Relaxed structures: Pm-3n V3Sn(111) on P63/mmc Ru(0001)

1 cell of V3Sn(111) on 7 of Ru(0001), with [10-1] along [5-4-10]; the film is strained by +2.5% and +2.5% in the plane and −2.9% along its normal. The learned potential PET-MAD placed the film on the substrate, for up to three pairs of terminations. DFT then relaxed up to 6 Å on each side of the interface, with the rest of the substrate held and the rest of the film rigid, and the same atoms of each slab alone.

The interface (42 Ru, 9 Sn and 27 V atoms), relaxed in r2SCAN+rVV10:
78
Lattice="-1.3496 7.0126 0 -5.3983 -4.6751 0 0 0 38.4" pbc="T T F"
Ru -5.397 -3.118 7.237
Ru -4.048 -0.78 7.237
Ru -1.349 -0.78 7.237
Ru -5.397 1.557 7.237
Ru -2.698 1.557 7.237
Ru -4.048 3.895 7.237
Ru -1.349 3.895 7.237
Ru -5.398 -1.558 9.289
Ru -2.699 -1.558 9.289
Ru -4.049 0.779 9.289
Ru -1.349 0.78 9.289
Ru -5.398 3.117 9.289
Ru -2.699 3.117 9.289
Ru -1.349 5.455 9.289
Ru -5.399 -3.118 11.441
Ru -4.049 -0.78 11.441
Ru -1.35 -0.78 11.441
Ru -5.399 1.557 11.441
Ru -2.7 1.557 11.441
Ru -4.049 3.895 11.441
Ru -1.35 3.895 11.441
Ru -5.401 -1.56 13.561
Ru -2.707 -1.557 13.568
Ru -4.044 0.783 13.579
Ru -1.349 0.78 13.568
Ru -5.401 3.104 13.578
Ru -2.713 3.12 13.58
Ru -1.354 5.448 13.569
Ru -5.397 -3.076 15.666
Ru -4.087 -0.803 15.665
Ru -1.351 -0.781 15.672
Ru -5.401 1.543 15.709
Ru -2.69 1.561 15.707
Ru -4.062 3.901 15.709
Ru -1.314 3.869 15.668
Ru -2.738 -1.469 17.782
Ru -4.064 0.712 17.808
Ru -1.257 0.765 17.78
Ru -2.642 3.137 17.806
Ru -5.451 3.159 17.81
Ru -1.412 5.376 17.78
Ru -5.404 -1.558 18.605
V -5.406 1.359 19.624
V -2.529 1.653 19.624
V -4.224 4.003 19.627
Sn -1.352 -0.779 20.147
V -5.052 -3.217 20.618
V -4.139 -0.427 20.618
V -1.618 3.643 20.622
Sn -4.052 2.337 21.712
V -2.762 -1.928 22.191
V -6.4 0.911 22.19
V -1.642 1.017 22.191
Sn -5.401 -1.559 22.85
V -3.693 0.466 23.596
V -5.851 2.961 23.596
V -2.611 3.582 23.595
Sn -1.352 -0.78 24.257
V -3.666 -2.16 24.937
V -5.748 0.242 24.938
V -1.389 1.916 24.937
Sn -4.051 2.337 25.629
V -5.316 -4.214 26.238
V -3.143 -0.157 26.237
V -2.346 4.371 26.241
Sn -5.399 -1.558 27.014
V -5.398 1.138 27.741
V -2.338 1.775 27.737
V -4.42 4.103 27.739
Sn -1.354 -0.777 28.139
V -5.17 -3.382 29.108
V -3.937 -0.435 29.104
V -1.703 3.829 29.099
Sn -4.047 2.339 29.889
V -2.712 -1.924 30.174
V -6.428 0.96 30.173
V -1.656 0.973 30.18
Sn -5.405 -1.544 31.218

The strained slab of Pm-3n V3Sn(111) alone (9 Sn and 27 V atoms), relaxed in r2SCAN+rVV10:
36
Lattice="-1.3496 7.0126 0 -5.3983 -4.6751 0 0 0 25.6" pbc="T T F"
V -5.306 1.471 6.99
V -2.691 1.667 6.987
V -4.164 3.842 6.987
Sn -1.353 -0.787 7.226
V -4.882 -3.392 8.143
V -4.08 -0.202 8.146
V -1.846 3.576 8.147
Sn -4.052 2.33 9.165
V -2.748 -1.949 9.409
V -6.397 0.92 9.409
V -1.655 1.004 9.406
Sn -5.399 -1.565 10.173
V -3.692 0.432 10.945
V -5.875 2.972 10.945
V -2.584 3.592 10.941
Sn -1.351 -0.785 11.553
V -3.665 -2.166 12.264
V -5.746 0.236 12.266
V -1.388 1.91 12.265
Sn -4.049 2.331 12.956
V -5.314 -4.22 13.565
V -3.142 -0.163 13.564
V -2.344 4.365 13.568
Sn -5.397 -1.564 14.341
V -5.396 1.132 15.068
V -2.336 1.769 15.065
V -4.418 4.097 15.067
Sn -1.352 -0.783 15.466
V -5.168 -3.389 16.435
V -3.935 -0.441 16.431
V -1.701 3.823 16.427
Sn -4.045 2.333 17.217
V -2.71 -1.93 17.502
V -6.427 0.954 17.5
V -1.654 0.967 17.508
Sn -5.403 -1.551 18.546

The interface (42 Ru, 9 Sn and 27 V atoms), relaxed in r2SCAN+rVV10:
78
Lattice="-1.3496 7.0126 0 -5.3983 -4.6751 0 0 0 38.4" pbc="T T F"
Ru -5.397 -3.118 7.542
Ru -4.048 -0.78 7.542
Ru -1.349 -0.78 7.542
Ru -5.397 1.557 7.542
Ru -2.698 1.557 7.542
Ru -4.048 3.895 7.542
Ru -1.349 3.895 7.542
Ru -5.398 -1.558 9.594
Ru -2.699 -1.558 9.594
Ru -4.049 0.779 9.594
Ru -1.349 0.78 9.594
Ru -5.398 3.117 9.594
Ru -2.699 3.117 9.594
Ru -1.349 5.455 9.594
Ru -5.399 -3.118 11.746
Ru -4.049 -0.78 11.746
Ru -1.35 -0.78 11.746
Ru -5.399 1.557 11.746
Ru -2.7 1.557 11.746
Ru -4.049 3.895 11.746
Ru -1.35 3.895 11.746
Ru -5.402 -1.559 13.886
Ru -2.692 -1.548 13.889
Ru -4.055 0.775 13.879
Ru -1.351 0.762 13.888
Ru -5.405 3.119 13.88
Ru -2.699 3.116 13.879
Ru -1.37 5.458 13.887
Ru -5.44 -3.105 15.996
Ru -4.043 -0.821 15.999
Ru -5.433 1.546 15.977
Ru -2.675 1.534 15.976
Ru -4.042 3.929 15.975
Ru -1.319 3.924 15.997
Ru -1.35 -0.78 16.101
Ru -4.048 0.751 17.978
Ru -5.427 3.129 17.979
Ru -2.677 3.133 17.979
Ru -5.4 -1.559 18.218
Ru -2.701 -1.603 18.24
Ru -1.389 0.801 18.245
Ru -1.315 5.476 18.245
Sn -4.051 2.337 20.037
V -5.17 -3.198 20.172
V -4.094 -0.54 20.17
V -1.535 3.737 20.17
Sn -1.352 -0.781 20.681
V -5.555 1.015 21.675
V -2.153 1.695 21.672
V -4.445 4.297 21.678
Sn -5.4 -1.558 22.4
V -5.398 -4.287 22.913
V -3.035 -0.195 22.916
V -2.362 4.482 22.916
Sn -4.048 2.336 23.623
V -3.621 -2.169 24.369
V -5.758 0.283 24.371
V -1.417 1.882 24.374
Sn -1.348 -0.779 25.038
V -3.701 0.535 25.728
V -5.78 2.938 25.729
V -2.661 3.538 25.729
Sn -5.397 -1.559 26.42
V -2.802 -2.027 27.014
V -6.287 0.925 27.011
V -1.702 1.103 27.01
Sn -4.046 2.336 27.812
V -4.999 -3.29 28.545
V -4.092 -0.349 28.545
V -1.696 3.644 28.549
Sn -1.347 -0.778 28.846
V -5.573 1.292 29.928
V -2.366 1.548 29.926
V -4.202 4.187 29.918
Sn -5.392 -1.554 30.763
V -5.368 -4.434 30.931
V -2.909 -0.101 30.931
V -2.495 4.535 30.927

The strained slab of Pm-3n V3Sn(111) alone (9 Sn and 27 V atoms), relaxed in r2SCAN+rVV10:
36
Lattice="-1.3496 7.0126 0 -5.3983 -4.6751 0 0 0 25.6" pbc="T T F"
Sn -4.046 2.338 7.17
V -5.123 -3.248 8.056
V -4.066 -0.477 8.058
V -1.591 3.717 8.052
Sn -1.343 -0.784 8.397
V -5.405 1.039 9.18
V -2.241 1.809 9.181
V -4.487 4.163 9.183
Sn -5.394 -1.559 10.121
V -5.352 -4.28 10.535
V -3.056 -0.162 10.533
V -2.374 4.441 10.538
Sn -4.045 2.336 11.256
V -3.598 -2.187 12.008
V -5.75 0.308 12.01
V -1.437 1.875 12.01
Sn -1.345 -0.78 12.657
V -3.699 0.534 13.347
V -5.778 2.938 13.348
V -2.659 3.538 13.348
Sn -5.394 -1.559 14.039
V -2.799 -2.027 14.633
V -6.285 0.924 14.63
V -1.699 1.103 14.629
Sn -4.043 2.336 15.431
V -4.997 -3.29 16.164
V -4.089 -0.349 16.164
V -1.694 3.643 16.168
Sn -1.344 -0.778 16.465
V -5.57 1.292 17.547
V -2.363 1.548 17.546
V -4.2 4.187 17.537
Sn -5.389 -1.554 18.382
V -5.365 -4.434 18.55
V -2.907 -0.101 18.55
V -2.493 4.535 18.546
